Relaxed surfaces of La4Co3O9 (Pnma)

Miller indices refer to the conventional cell with roughly a = 5.5 Å, b = 28.5 Å, c = 5.7 Å. A slab's termination, or an adsorbate's site, needn't be the most stable one. Unless it was free, the lattice is the bulk crystal's, which may come from another functional.

A (100) slab with O added as an adsorbate (Co24La32O73, net moment 2 μB), relaxed in r2SCAN+U with the first 36 atoms held:
129
Lattice="5.6997 0 0 0 28.3974 0 0 0 26.503" pbc="T T F"
O 3.815 2.969 6.719
O 3.814 11.225 6.719
O 4.806 17.482 6.894
O 4.797 25.1 6.89
Co 5.551 2.895 7.708
Co 5.551 11.299 7.708
O 5.044 21.297 7.827
La 3.071 4.828 7.88
La 3.068 9.367 7.88
Co 3.043 17.483 7.879
Co 3.037 25.127 7.89
O 0.337 0.895 8.009
La 2.783 1.297 7.982
La 2.787 12.9 7.981
O 0.339 13.298 8.007
La 5.564 15.627 7.996
La 5.555 26.962 7.991
O 2.264 7.098 8.141
La 0.086 19.178 8.136
La 0.088 23.416 8.134
O 5.303 5.352 8.162
Co 0.325 7.101 8.215
O 5.302 8.85 8.158
O 3.24 15.189 8.17
O 2.458 19.493 8.239
O 2.465 23.115 8.233
O 3.234 27.404 8.176
Co 3.17 21.303 8.365
O 1.53 3.282 8.808
O 1.53 10.915 8.81
O 1.37 17.122 9.061
O 1.353 25.478 9.057
O 4.363 2.888 9.341
O 4.364 11.312 9.342
O 4.184 17.582 9.535
O 4.178 25.03 9.541
Co 2.502 7.101 10.241
O 2.481 0.873 10.529
Co 2.786 3.062 10.533
La 5.541 4.818 10.546
La 5.549 9.379 10.539
Co 2.792 11.15 10.541
O 2.49 13.339 10.514
O 3.472 21.29 10.462
La 0.064 1.348 10.624
O 3.169 5.291 10.554
O 3.176 8.911 10.565
La 0.072 12.855 10.624
La 2.936 15.633 10.596
La 2.94 26.964 10.616
O 5.369 15.156 10.661
Co 0.031 17.321 10.703
La 2.754 19.108 10.743
O 0.392 19.491 10.733
O 0.417 23.047 10.716
Co 0.048 25.254 10.703
O 5.367 27.457 10.716
O 0.563 7.101 10.776
La 2.767 23.493 10.761
Co 5.366 21.28 11.056
O 1.235 3.259 11.734
O 1.23 10.934 11.72
O 1.594 25.423 11.94
O 1.512 17.14 12.033
O 4.113 2.916 12.063
O 4.103 11.315 12.084
O 4.323 17.467 12.201
O 4.458 25.063 12.276
Co 0.333 7.104 12.894
O 5.107 21.272 13.1
La 2.934 4.887 13.224
O 5.296 5.33 13.241
O 5.313 8.889 13.247
La 2.944 9.329 13.22
O 0.327 0.905 13.33
Co 5.648 3.102 13.309
Co 5.666 11.108 13.305
O 0.352 13.3 13.284
La 2.75 1.399 13.403
La 2.786 12.841 13.447
O 3.173 15.195 13.421
La 5.659 15.575 13.428
Co 2.918 17.304 13.445
O 2.574 19.417 13.365
La 5.622 27.003 13.384
O 2.23 7.11 13.476
La 0.185 19.078 13.513
O 2.512 23.012 13.516
La 0.15 23.51 13.471
Co 2.906 25.273 13.476
O 3.207 27.478 13.461
Co 3.234 21.209 13.843
O 1.525 3.372 14.454
O 1.559 10.889 14.452
O 1.317 25.463 14.645
O 1.507 17.126 14.761
O 4.336 2.901 14.949
O 4.366 17.556 14.852
O 4.375 11.302 14.964
O 4.141 25.069 15.192
Co 2.54 7.098 15.611
O 3.247 5.285 15.748
O 3.257 8.911 15.734
O 2.452 0.952 15.816
O 5.377 15.064 15.774
O 0.582 19.611 15.836
La 5.617 4.964 15.86
La 5.636 9.222 15.851
O 2.512 13.274 15.867
O 3.505 21.2 15.909
O 0.345 23.04 15.886
La 0.134 1.391 16.004
La 0.19 12.78 16.021
La 2.904 27.047 16.014
O 5.356 27.45 15.985
Co 2.658 3.27 16.113
O 0.664 7.094 16.146
Co 2.697 10.909 16.124
Co 5.447 21.246 16.055
La 2.634 23.499 16.121
La 2.997 15.559 16.202
Co 0.04 17.144 16.256
Co 0.141 25.424 16.286
La 2.806 18.887 16.382
O 0.899 3.26 17.092
O 0.945 10.895 17.1
O 1.55 17.126 17.345
O 1.895 25.355 17.267
O 4.275 17.28 17.397

A (100) slab with O added as an adsorbate (Co24La32O73), relaxed in r2SCAN+U with the first 36 atoms held:
129
Lattice="5.6997 0 0 0 28.3974 0 0 0 26.503" pbc="T T F"
O 3.815 2.969 6.719
O 3.814 11.225 6.719
O 4.806 17.482 6.894
O 4.797 25.1 6.89
Co 5.551 2.895 7.708
Co 5.551 11.299 7.708
O 5.044 21.297 7.827
La 3.071 4.828 7.88
La 3.068 9.367 7.88
Co 3.043 17.483 7.879
Co 3.037 25.127 7.89
O 0.337 0.895 8.009
La 2.783 1.297 7.982
La 2.787 12.9 7.981
O 0.339 13.298 8.007
La 5.564 15.627 7.996
La 5.555 26.962 7.991
O 2.264 7.098 8.141
La 0.086 19.178 8.136
La 0.088 23.416 8.134
O 5.303 5.352 8.162
Co 0.325 7.101 8.215
O 5.302 8.85 8.158
O 3.24 15.189 8.17
O 2.458 19.493 8.239
O 2.465 23.115 8.233
O 3.234 27.404 8.176
Co 3.17 21.303 8.365
O 1.53 3.282 8.808
O 1.53 10.915 8.81
O 1.37 17.122 9.061
O 1.353 25.478 9.057
O 4.363 2.888 9.341
O 4.364 11.312 9.342
O 4.184 17.582 9.535
O 4.178 25.03 9.541
Co 2.502 7.103 10.24
O 2.483 0.876 10.523
Co 2.787 3.063 10.533
La 5.541 4.82 10.547
La 5.546 9.382 10.541
Co 2.79 11.148 10.539
O 2.488 13.332 10.522
O 3.482 21.291 10.482
La 0.067 1.35 10.62
O 3.17 5.294 10.552
O 3.174 8.913 10.56
La 0.068 12.855 10.622
La 2.941 15.633 10.597
La 2.943 26.964 10.603
O 5.371 15.144 10.659
Co 0.035 17.319 10.697
La 2.752 19.105 10.748
O 0.395 19.497 10.739
O 0.418 23.044 10.738
Co 0.05 25.261 10.7
O 5.368 27.461 10.701
O 0.563 7.105 10.777
La 2.77 23.491 10.777
Co 5.371 21.276 11.098
O 1.237 3.264 11.733
O 1.234 10.941 11.731
O 1.592 25.434 11.94
O 1.518 17.12 12.018
O 4.114 2.918 12.062
O 4.108 11.312 12.078
O 4.335 17.448 12.187
O 4.46 25.077 12.269
Co 0.332 7.105 12.894
La 2.936 4.888 13.225
O 5.296 5.332 13.239
O 5.303 8.886 13.244
La 2.939 9.327 13.224
O 5.127 21.273 13.174
O 0.332 0.91 13.329
Co 5.651 3.105 13.308
Co 5.659 11.103 13.308
O 0.337 13.307 13.335
La 2.755 1.403 13.403
La 2.775 12.829 13.434
O 3.19 15.166 13.439
La 5.66 15.595 13.44
Co 2.936 17.296 13.441
O 2.585 19.409 13.369
La 5.628 27.012 13.385
O 2.228 7.11 13.48
La 0.178 19.041 13.539
O 2.519 23.029 13.496
La 0.156 23.533 13.469
Co 2.912 25.295 13.47
O 3.218 27.491 13.464
Co 3.217 21.216 13.818
O 1.527 3.374 14.454
O 1.544 10.87 14.459
O 1.332 25.484 14.645
O 1.543 17.125 14.723
O 4.376 17.503 14.836
O 4.341 2.907 14.948
O 4.357 11.294 14.959
O 4.16 25.079 15.182
Co 2.538 7.097 15.616
O 3.247 5.287 15.75
O 3.249 8.912 15.745
O 2.46 0.963 15.821
O 0.575 19.635 15.823
La 5.618 4.965 15.862
La 5.625 9.218 15.856
O 2.497 13.252 15.866
O 5.402 15.105 15.887
O 3.475 21.198 15.884
Co 5.413 21.291 15.939
O 0.374 23.073 15.882
La 0.139 1.397 16.006
La 0.17 12.773 16.017
La 2.916 27.058 16.019
O 5.366 27.457 15.993
Co 2.662 3.269 16.113
O 0.66 7.096 16.147
Co 2.683 10.91 16.124
La 2.648 23.51 16.114
La 2.931 15.541 16.169
La 2.756 18.89 16.309
Co 0.155 25.433 16.284
Co 5.648 17.042 16.471
O 0.9 3.264 17.095
O 0.923 10.905 17.099
O 1.52 17.073 17.316
O 1.911 25.368 17.263
O 4.132 17.285 17.402

A (100) slab with O added as an adsorbate (Co24La32O73, net moment 4 μB), relaxed in r2SCAN+U with the first 36 atoms held:
129
Lattice="5.6997 0 0 0 28.3974 0 0 0 26.503" pbc="T T F"
O 3.815 2.969 6.719
O 3.814 11.225 6.719
O 4.806 17.482 6.894
O 4.797 25.1 6.89
Co 5.551 2.895 7.708
Co 5.551 11.299 7.708
O 5.044 21.297 7.827
La 3.071 4.828 7.88
La 3.068 9.367 7.88
Co 3.043 17.483 7.879
Co 3.037 25.127 7.89
O 0.337 0.895 8.009
La 2.783 1.297 7.982
La 2.787 12.9 7.981
O 0.339 13.298 8.007
La 5.564 15.627 7.996
La 5.555 26.962 7.991
O 2.264 7.098 8.141
La 0.086 19.178 8.136
La 0.088 23.416 8.134
O 5.303 5.352 8.162
Co 0.325 7.101 8.215
O 5.302 8.85 8.158
O 3.24 15.189 8.17
O 2.458 19.493 8.239
O 2.465 23.115 8.233
O 3.234 27.404 8.176
Co 3.17 21.303 8.365
O 1.53 3.282 8.808
O 1.53 10.915 8.81
O 1.37 17.122 9.061
O 1.353 25.478 9.057
O 4.363 2.888 9.341
O 4.364 11.312 9.342
O 4.184 17.582 9.535
O 4.178 25.03 9.541
Co 2.498 7.103 10.24
O 2.48 0.875 10.524
Co 2.785 3.062 10.533
La 5.539 4.82 10.546
La 5.542 9.382 10.54
Co 2.784 11.15 10.537
O 2.488 13.336 10.53
O 3.48 21.285 10.487
La 0.065 1.349 10.62
O 3.168 5.294 10.553
O 3.169 8.916 10.559
La 0.065 12.862 10.618
La 2.945 15.643 10.607
La 2.939 26.961 10.601
O 5.383 15.155 10.659
Co 0.037 17.317 10.695
O 0.396 19.485 10.748
O 0.413 23.039 10.736
Co 0.048 25.258 10.7
O 5.366 27.46 10.704
O 0.559 7.105 10.775
La 2.764 19.091 10.763
La 2.767 23.486 10.776
Co 5.372 21.268 11.093
O 1.233 3.263 11.732
O 1.218 10.952 11.722
O 1.589 25.433 11.936
O 1.536 17.128 12.041
O 4.109 2.918 12.063
O 4.086 11.316 12.083
O 4.31 17.452 12.173
O 4.455 25.073 12.27
Co 0.326 7.107 12.894
La 2.931 4.889 13.223
O 5.292 5.332 13.24
O 5.299 8.89 13.243
La 2.931 9.332 13.219
O 5.112 21.256 13.169
O 0.325 0.908 13.329
Co 5.646 3.105 13.308
Co 5.644 11.113 13.302
O 0.309 13.313 13.321
La 2.75 1.401 13.403
La 2.748 12.849 13.413
O 3.117 15.238 13.396
La 5.635 15.615 13.426
Co 2.896 17.271 13.415
O 2.586 19.338 13.399
La 5.622 27.008 13.381
O 2.222 7.11 13.475
La 0.138 19.001 13.509
O 2.507 23.009 13.472
La 0.144 23.518 13.461
Co 2.903 25.289 13.466
O 3.208 27.485 13.466
Co 3.199 21.192 13.792
O 1.541 10.884 14.438
O 1.522 3.373 14.453
O 1.319 25.465 14.639
O 1.489 17.113 14.698
O 4.242 17.454 14.765
O 4.335 2.908 14.95
O 4.348 11.302 14.957
O 4.144 25.069 15.182
Co 2.529 7.102 15.609
O 3.239 5.292 15.748
O 3.239 8.918 15.735
O 2.451 0.955 15.817
La 5.616 9.226 15.848
O 2.473 13.272 15.819
O 0.487 19.588 15.798
La 5.612 4.967 15.859
O 5.367 15.115 15.877
O 3.43 21.194 15.852
Co 5.373 21.271 15.899
O 0.359 23.043 15.867
La 0.134 1.396 16.003
La 0.152 12.789 16.005
La 2.905 27.051 16.014
O 5.357 27.453 15.982
Co 2.655 3.276 16.112
O 0.651 7.103 16.14
Co 2.672 10.922 16.107
La 2.89 15.57 16.12
La 2.625 23.501 16.107
La 2.704 18.886 16.226
Co 0.139 25.432 16.278
Co 5.621 17.036 16.482
O 0.895 3.266 17.091
O 0.916 10.918 17.082
O 1.492 17.075 17.316
O 1.89 25.363 17.257
O 4.103 17.316 17.367

A (100) slab with O2H added as an adsorbate (Co24HLa32O74, net moment 1 μB), relaxed in r2SCAN+U with the first 36 atoms held:
131
Lattice="5.6997 0 0 0 28.3974 0 0 0 26.503" pbc="T T F"
O 3.815 2.969 6.719
O 3.814 11.225 6.719
O 4.806 17.482 6.894
O 4.797 25.1 6.89
Co 5.551 2.895 7.708
Co 5.551 11.299 7.708
O 5.044 21.297 7.827
La 3.071 4.828 7.88
La 3.068 9.367 7.88
Co 3.043 17.483 7.879
Co 3.037 25.127 7.89
O 0.337 0.895 8.009
La 2.783 1.297 7.982
La 2.787 12.9 7.981
O 0.339 13.298 8.007
La 5.564 15.627 7.996
La 5.555 26.962 7.991
O 2.264 7.098 8.141
La 0.086 19.178 8.136
La 0.088 23.416 8.134
O 5.303 5.352 8.162
Co 0.325 7.101 8.215
O 5.302 8.85 8.158
O 3.24 15.189 8.17
O 2.458 19.493 8.239
O 2.465 23.115 8.233
O 3.234 27.404 8.176
Co 3.17 21.303 8.365
O 1.53 3.282 8.808
O 1.53 10.915 8.81
O 1.37 17.122 9.061
O 1.353 25.478 9.057
O 4.363 2.888 9.341
O 4.364 11.312 9.342
O 4.184 17.582 9.535
O 4.178 25.03 9.541
Co 2.497 7.099 10.235
O 2.485 0.875 10.533
Co 2.785 3.069 10.529
La 5.539 4.819 10.545
La 5.539 9.379 10.545
Co 2.787 11.132 10.531
O 2.483 13.321 10.524
O 3.481 21.307 10.498
La 0.063 1.352 10.618
O 3.169 5.292 10.551
O 3.17 8.906 10.551
La 0.07 12.842 10.619
La 2.946 15.628 10.6
La 2.939 26.962 10.602
O 5.369 15.13 10.686
Co 0.051 17.326 10.696
O 0.415 19.536 10.748
O 0.417 23.075 10.745
Co 0.04 25.284 10.697
O 5.354 27.473 10.671
O 0.56 7.099 10.777
La 2.767 19.097 10.766
La 2.769 23.506 10.782
Co 5.376 21.306 11.094
O 1.24 3.27 11.738
O 1.242 10.929 11.737
O 1.587 17.135 11.942
O 1.53 25.475 11.998
O 4.109 2.923 12.059
O 4.116 11.278 12.057
O 4.417 25.12 12.227
O 4.458 17.489 12.265
Co 0.325 7.101 12.892
La 2.93 4.89 13.227
O 5.289 5.328 13.244
O 5.288 8.87 13.243
La 2.932 9.312 13.228
O 5.128 21.311 13.187
O 0.318 0.923 13.305
Co 5.643 3.113 13.305
Co 5.648 11.086 13.306
O 0.331 13.281 13.321
La 2.739 1.416 13.385
La 2.752 12.783 13.4
La 5.629 15.571 13.381
O 2.536 23.128 13.449
La 5.611 27.028 13.403
O 2.215 7.1 13.491
O 3.216 15.091 13.475
Co 2.911 17.28 13.469
La 0.156 19.042 13.46
O 2.525 19.511 13.47
La 0.155 23.575 13.466
Co 2.896 25.335 13.467
O 3.177 27.495 13.477
Co 3.206 21.319 13.77
O 1.519 3.364 14.459
O 1.517 10.822 14.462
O 1.332 17.098 14.655
O 1.33 25.508 14.773
O 4.329 2.917 14.947
O 4.331 11.284 14.941
O 4.258 25.086 15.034
O 4.167 17.494 15.192
Co 2.527 7.105 15.63
O 2.458 0.958 15.826
O 3.239 5.295 15.752
O 3.24 8.913 15.759
O 2.458 13.219 15.827
O 0.468 23.028 15.836
La 5.611 4.984 15.861
La 5.611 9.226 15.866
O 0.39 19.551 15.853
O 3.45 21.332 15.861
Co 5.395 21.311 15.872
O 5.32 27.513 15.877
La 0.133 1.428 16.002
La 0.135 12.781 16.004
O 5.361 15.111 15.994
La 2.914 15.51 16.019
La 2.944 27.128 16.027
Co 2.658 3.298 16.118
Co 2.656 10.922 16.12
La 2.634 19.044 16.119
O 0.653 7.103 16.168
La 2.707 23.587 16.156
Co 0.149 17.113 16.291
Co 0.064 25.415 16.302
O 0.903 3.291 17.096
O 0.894 10.924 17.103
O 1.89 17.191 17.274
O 1.693 25.438 17.319
O 4.487 24.884 17.717
H 2.854 25.718 18.24
O 3.845 25.974 18.381

A (100) slab with O2H added as an adsorbate (Co24HLa32O74, net moment 1 μB), relaxed in r2SCAN+U with the first 36 atoms held:
131
Lattice="5.6997 0 0 0 28.3974 0 0 0 26.503" pbc="T T F"
O 3.815 2.969 6.719
O 3.814 11.225 6.719
O 4.806 17.482 6.894
O 4.797 25.1 6.89
Co 5.551 2.895 7.708
Co 5.551 11.299 7.708
O 5.044 21.297 7.827
La 3.071 4.828 7.88
La 3.068 9.367 7.88
Co 3.043 17.483 7.879
Co 3.037 25.127 7.89
O 0.337 0.895 8.009
La 2.783 1.297 7.982
La 2.787 12.9 7.981
O 0.339 13.298 8.007
La 5.564 15.627 7.996
La 5.555 26.962 7.991
O 2.264 7.098 8.141
La 0.086 19.178 8.136
La 0.088 23.416 8.134
O 5.303 5.352 8.162
Co 0.325 7.101 8.215
O 5.302 8.85 8.158
O 3.24 15.189 8.17
O 2.458 19.493 8.239
O 2.465 23.115 8.233
O 3.234 27.404 8.176
Co 3.17 21.303 8.365
O 1.53 3.282 8.808
O 1.53 10.915 8.81
O 1.37 17.122 9.061
O 1.353 25.478 9.057
O 4.363 2.888 9.341
O 4.364 11.312 9.342
O 4.184 17.582 9.535
O 4.178 25.03 9.541
Co 2.499 7.097 10.237
O 2.486 0.874 10.532
Co 2.788 3.063 10.536
La 5.541 4.821 10.544
La 5.54 9.377 10.546
Co 2.788 11.13 10.532
O 2.483 13.32 10.525
O 3.485 21.302 10.496
La 0.07 1.358 10.617
O 3.174 5.291 10.555
O 3.172 8.905 10.551
La 0.07 12.84 10.618
La 2.947 15.626 10.602
La 2.94 26.961 10.603
O 5.369 15.128 10.684
Co 0.051 17.323 10.695
Co 0.044 25.282 10.696
O 5.355 27.478 10.679
O 0.563 7.099 10.781
La 2.767 19.095 10.768
O 0.414 19.533 10.755
O 0.415 23.068 10.755
La 2.773 23.505 10.783
Co 5.373 21.3 11.101
O 1.242 3.281 11.738
O 1.242 10.928 11.738
O 1.585 17.137 11.943
O 1.538 25.477 11.996
O 4.109 2.913 12.069
O 4.117 11.275 12.058
O 4.426 25.124 12.221
O 4.454 17.486 12.262
Co 0.327 7.095 12.895
La 2.932 4.878 13.23
O 5.29 8.866 13.244
La 2.933 9.307 13.228
O 5.128 21.303 13.209
O 0.329 0.925 13.298
Co 5.651 3.11 13.307
O 5.294 5.321 13.253
Co 5.649 11.084 13.308
O 0.33 13.279 13.322
La 2.758 1.396 13.414
La 2.753 12.781 13.401
La 5.628 15.566 13.383
O 2.531 23.123 13.407
La 0.169 23.562 13.446
La 5.61 27.042 13.377
O 2.219 7.093 13.493
O 3.217 15.088 13.473
Co 2.91 17.281 13.471
La 0.158 19.032 13.457
O 2.525 19.517 13.48
Co 2.906 25.311 13.467
O 3.183 27.48 13.496
Co 3.198 21.332 13.785
O 1.527 3.341 14.469
O 1.52 10.819 14.461
O 1.332 17.092 14.652
O 1.332 25.491 14.778
O 4.334 11.284 14.944
O 4.334 2.91 14.958
O 4.236 25.043 15.027
O 4.162 17.498 15.189
Co 2.53 7.102 15.629
O 3.243 5.292 15.754
O 3.242 8.911 15.758
O 2.458 13.221 15.827
Co 5.392 21.297 15.827
O 0.527 22.986 15.82
O 5.303 27.532 15.837
O 2.471 0.923 15.857
La 5.617 4.98 15.866
La 5.613 9.224 15.866
O 0.383 19.534 15.856
O 3.449 21.367 15.877
La 0.152 1.424 16.003
La 0.136 12.783 16.007
O 5.361 15.116 15.995
La 2.914 15.514 16.02
Co 2.668 3.302 16.131
Co 2.658 10.92 16.119
La 2.636 19.053 16.116
La 2.966 27.09 16.095
O 0.656 7.1 16.169
La 2.688 23.6 16.243
Co 0.059 25.42 16.175
Co 0.149 17.126 16.288
O 0.915 3.295 17.104
O 0.895 10.924 17.102
O 1.896 17.203 17.27
O 1.507 25.47 17.319
O 4.434 25.262 17.518
H 0.25 25.434 18.607
O 4.99 25.356 18.852

A (100) slab with O2H added as an adsorbate (Co24HLa32O74, net moment 1 μB), relaxed in r2SCAN+U with the first 36 atoms held:
131
Lattice="5.6997 0 0 0 28.3974 0 0 0 26.503" pbc="T T F"
O 3.815 2.969 6.719
O 3.814 11.225 6.719
O 4.806 17.482 6.894
O 4.797 25.1 6.89
Co 5.551 2.895 7.708
Co 5.551 11.299 7.708
O 5.044 21.297 7.827
La 3.071 4.828 7.88
La 3.068 9.367 7.88
Co 3.043 17.483 7.879
Co 3.037 25.127 7.89
O 0.337 0.895 8.009
La 2.783 1.297 7.982
La 2.787 12.9 7.981
O 0.339 13.298 8.007
La 5.564 15.627 7.996
La 5.555 26.962 7.991
O 2.264 7.098 8.141
La 0.086 19.178 8.136
La 0.088 23.416 8.134
O 5.303 5.352 8.162
Co 0.325 7.101 8.215
O 5.302 8.85 8.158
O 3.24 15.189 8.17
O 2.458 19.493 8.239
O 2.465 23.115 8.233
O 3.234 27.404 8.176
Co 3.17 21.303 8.365
O 1.53 3.282 8.808
O 1.53 10.915 8.81
O 1.37 17.122 9.061
O 1.353 25.478 9.057
O 4.363 2.888 9.341
O 4.364 11.312 9.342
O 4.184 17.582 9.535
O 4.178 25.03 9.541
Co 2.498 7.094 10.238
O 2.483 0.877 10.529
Co 2.788 3.059 10.537
La 5.541 4.812 10.546
La 5.539 9.375 10.545
Co 2.787 11.131 10.532
O 2.482 13.321 10.528
O 3.478 21.305 10.498
La 0.068 1.351 10.618
O 3.171 5.287 10.56
O 3.17 8.903 10.551
La 0.069 12.841 10.619
La 2.945 15.63 10.601
La 2.944 26.961 10.604
O 5.367 15.129 10.689
Co 0.049 17.329 10.7
O 0.417 23.068 10.741
Co 0.043 25.279 10.69
O 5.362 27.476 10.675
O 0.56 7.093 10.782
La 2.764 19.097 10.769
O 0.411 19.536 10.756
La 2.767 23.506 10.779
Co 5.37 21.307 11.098
O 1.241 3.265 11.744
O 1.238 10.926 11.735
O 1.585 17.133 11.943
O 1.532 25.476 11.988
O 4.114 2.909 12.069
O 4.113 11.274 12.061
O 4.408 25.105 12.199
O 4.456 17.491 12.272
Co 0.326 7.088 12.896
La 2.933 4.876 13.225
O 5.292 8.862 13.244
La 2.933 9.305 13.225
O 5.114 21.324 13.197
O 0.325 0.9 13.339
Co 5.649 3.094 13.316
O 5.294 5.314 13.259
Co 5.647 11.081 13.306
O 0.328 13.28 13.322
La 2.753 1.392 13.4
La 2.752 12.784 13.401
La 5.626 15.574 13.381
La 5.616 27.003 13.385
O 2.221 7.089 13.488
O 3.21 15.096 13.481
Co 2.905 17.29 13.475
La 0.148 19.056 13.464
O 2.523 19.514 13.474
O 2.505 23.123 13.473
La 0.138 23.587 13.467
Co 2.899 25.33 13.453
O 3.218 27.5 13.452
Co 3.193 21.326 13.785
O 1.526 3.348 14.47
O 1.52 10.819 14.458
O 1.32 17.114 14.658
O 1.397 25.516 14.776
O 4.332 11.277 14.945
O 4.337 2.89 14.971
O 4.309 25.107 14.955
O 4.158 17.508 15.207
Co 2.527 7.091 15.624
O 2.463 0.909 15.837
O 3.24 5.28 15.757
O 3.238 8.901 15.755
O 2.454 13.224 15.823
O 0.386 19.605 15.842
La 5.611 4.966 15.865
La 5.61 9.215 15.861
O 3.416 21.37 15.879
Co 5.365 21.353 15.879
O 0.399 23.095 15.872
O 5.343 27.45 15.945
La 0.142 1.398 16.016
La 0.134 12.776 16.002
O 5.353 15.108 15.986
La 2.908 15.517 16.017
Co 2.664 3.282 16.128
Co 2.656 10.91 16.117
La 2.615 19.061 16.125
La 2.648 23.627 16.149
La 2.936 27.068 16.076
O 0.651 7.088 16.161
Co 0.137 17.103 16.295
Co 0.02 25.482 16.339
O 0.905 3.256 17.098
O 0.895 10.914 17.097
O 1.873 17.199 17.273
O 1.483 25.41 17.388
O 4.143 25.154 17.56
H 2.697 25.868 18.493
O 3.65 26.167 18.484

A (100) slab with O2H added as an adsorbate (Co24HLa32O74, net moment 1 μB), relaxed in r2SCAN+U with the first 36 atoms held:
131
Lattice="5.6997 0 0 0 28.3974 0 0 0 26.503" pbc="T T F"
O 3.815 2.969 6.719
O 3.814 11.225 6.719
O 4.806 17.482 6.894
O 4.797 25.1 6.89
Co 5.551 2.895 7.708
Co 5.551 11.299 7.708
O 5.044 21.297 7.827
La 3.071 4.828 7.88
La 3.068 9.367 7.88
Co 3.043 17.483 7.879
Co 3.037 25.127 7.89
O 0.337 0.895 8.009
La 2.783 1.297 7.982
La 2.787 12.9 7.981
O 0.339 13.298 8.007
La 5.564 15.627 7.996
La 5.555 26.962 7.991
O 2.264 7.098 8.141
La 0.086 19.178 8.136
La 0.088 23.416 8.134
O 5.303 5.352 8.162
Co 0.325 7.101 8.215
O 5.302 8.85 8.158
O 3.24 15.189 8.17
O 2.458 19.493 8.239
O 2.465 23.115 8.233
O 3.234 27.404 8.176
Co 3.17 21.303 8.365
O 1.53 3.282 8.808
O 1.53 10.915 8.81
O 1.37 17.122 9.061
O 1.353 25.478 9.057
O 4.363 2.888 9.341
O 4.364 11.312 9.342
O 4.184 17.582 9.535
O 4.178 25.03 9.541
Co 2.499 7.098 10.235
O 2.486 0.873 10.533
Co 2.787 3.066 10.532
La 5.541 4.819 10.544
La 5.54 9.377 10.545
Co 2.788 11.13 10.531
O 2.484 13.32 10.525
O 3.482 21.307 10.498
La 0.065 1.352 10.619
O 3.171 5.291 10.553
O 3.172 8.905 10.55
La 0.071 12.84 10.618
La 2.947 15.626 10.601
La 2.941 26.963 10.605
O 5.37 15.128 10.683
Co 0.052 17.324 10.696
Co 0.042 25.288 10.695
O 5.354 27.473 10.668
O 0.562 7.099 10.778
La 2.768 19.095 10.767
O 0.414 19.534 10.75
O 0.417 23.072 10.75
La 2.772 23.507 10.78
Co 5.376 21.303 11.096
O 1.241 3.27 11.737
O 1.243 10.928 11.738
O 1.587 17.134 11.943
O 1.527 25.471 12.004
O 4.11 2.919 12.063
O 4.118 11.277 12.057
O 4.417 25.123 12.22
O 4.46 17.487 12.265
Co 0.327 7.097 12.892
La 2.934 4.887 13.227
O 5.294 5.325 13.246
O 5.29 8.868 13.243
La 2.934 9.309 13.228
O 5.136 21.308 13.194
O 0.323 0.919 13.305
Co 5.648 3.109 13.307
Co 5.65 11.084 13.306
O 0.332 13.28 13.32
La 2.746 1.41 13.396
La 2.754 12.781 13.4
La 5.632 15.568 13.382
O 2.543 23.127 13.448
La 0.16 23.575 13.447
La 5.613 27.031 13.411
O 2.218 7.099 13.492
O 3.218 15.089 13.475
Co 2.914 17.28 13.47
La 0.161 19.037 13.459
O 2.53 19.511 13.462
Co 2.901 25.327 13.468
O 3.179 27.485 13.481
Co 3.211 21.317 13.768
O 1.526 3.358 14.46
O 1.519 10.821 14.462
O 1.336 17.097 14.655
O 1.33 25.485 14.782
O 4.334 11.282 14.941
O 4.336 2.912 14.953
O 4.278 25.073 15.02
O 4.171 17.497 15.192
Co 2.531 7.102 15.63
O 2.466 0.952 15.832
O 3.245 5.293 15.752
O 3.243 8.911 15.759
O 2.461 13.218 15.827
O 0.401 19.559 15.848
O 0.469 23.04 15.834
La 5.618 4.978 15.864
La 5.614 9.222 15.865
O 3.457 21.332 15.858
Co 5.401 21.316 15.852
O 5.315 27.52 15.875
La 0.142 1.42 16.011
La 0.138 12.777 16.004
O 5.363 15.11 15.99
La 2.917 15.508 16.018
La 2.969 27.12 16.046
Co 2.665 3.296 16.121
Co 2.659 10.918 16.119
La 2.639 19.044 16.121
O 0.657 7.1 16.168
La 2.718 23.584 16.151
Co 0.153 17.11 16.291
Co 0.082 25.326 16.28
O 0.913 3.292 17.101
O 0.897 10.921 17.102
O 1.893 17.189 17.274
O 1.683 25.446 17.313
O 4.507 24.873 17.683
H 2.93 25.721 18.314
O 3.903 25.979 18.388
